Relaxed structures: In0.875Ga0.125As/In0.3125Al0.6875As on In0.375Al0.625As(001)

Each layer is strained to the substrate's lattice, and an alloy is one quasirandom cell.

A superlattice of the two layers (Al15As48Ga3In30), relaxed in r2SCAN:
96
Lattice="8.235 0 0 0 8.235 0 0 0 36.0511" pbc="T T T"
In 0.027 4.132 0.821
Ga 4.083 4.129 0.829
In 0.031 8.214 0.755
In 4.086 8.217 0.821
As 6.196 0.003 2.327
As 2.15 4.125 2.336
As 6.079 4.113 2.258
As 2.038 8.233 2.405
In 6.163 2.076 3.894
In 6.161 6.159 3.88
In 2.069 2.079 3.964
In 2.068 6.162 3.951
As 4.148 2.057 5.536
As 8.202 2.067 5.517
As 4.138 6.178 5.504
As 8.21 6.166 5.485
In 4.15 4.136 7.1
In 8.2 4.135 7.096
In 4.147 8.217 7.103
In 8.199 8.216 7.099
As 2.064 0.002 8.644
As 2.056 4.117 8.626
As 6.177 4.215 8.736
As 6.163 8.135 8.754
In 2.079 2.072 10.216
In 6.163 2.068 10.216
In 2.075 6.165 10.215
Ga 6.163 6.163 10.222
As 4.215 6.089 11.733
As 8.138 6.19 11.667
As 0.001 2.039 11.761
As 4.125 2.149 11.826
Ga 4.149 4.138 13.244
In 8.211 4.139 13.269
In 4.145 8.214 13.269
In 8.206 8.208 13.324
As 2.17 4.138 14.689
As 6.07 4.122 14.761
As 2.084 8.228 14.842
As 6.148 8.234 14.915
In 2.111 2.114 16.352
In 6.124 2.11 16.425
In 2.109 6.131 16.358
In 6.121 6.128 16.428
As 0.023 2.087 17.909
As 0.027 6.148 17.895
As 4.092 2.173 18.064
As 4.081 6.065 18.051
In 0.038 4.127 19.515
Al 4.084 4.129 19.534
In 0.041 8.225 19.455
In 4.081 8.228 19.506
As 6.086 4.209 20.943
As 6.193 8.149 21.006
As 2.046 0.007 21.137
As 2.153 4.114 21.074
Al 6.167 6.164 22.407
Al 2.07 2.072 22.478
In 6.167 2.076 22.451
Al 2.07 6.166 22.461
As 4.143 6.178 23.82
As 8.212 6.164 23.804
As 0.091 2.066 23.932
As 4.027 2.058 23.949
Al 8.228 4.149 25.235
Al 4.126 4.152 25.237
Al 4.126 8.201 25.239
Al 8.228 8.2 25.237
As 6.166 -0.001 26.643
As 6.179 4.117 26.626
As 2.058 4.229 26.556
As 2.069 8.125 26.574
In 2.075 2.069 28.028
Al 6.164 2.069 28.031
Al 2.071 6.167 28.025
Al 6.165 6.165 28.021
As 0.009 6.189 29.344
As 4.109 6.081 29.405
As 8.135 2.041 29.464
As 4.221 2.151 29.526
Al 4.121 4.155 30.94
In 0.005 4.154 30.966
In 0.005 8.192 31.02
In 4.119 8.196 30.953
As 6.069 4.243 32.409
As 2.171 4.123 32.452
As 6.148 8.118 32.56
As 2.096 8.234 32.6
Al 2.104 2.104 33.892
In 6.132 2.108 33.912
Al 2.099 6.134 33.9
Al 6.133 6.13 33.951
As 0.013 6.14 35.21
As 0.109 2.086 35.281
As 4.007 2.158 35.428
As 4.099 6.072 35.359
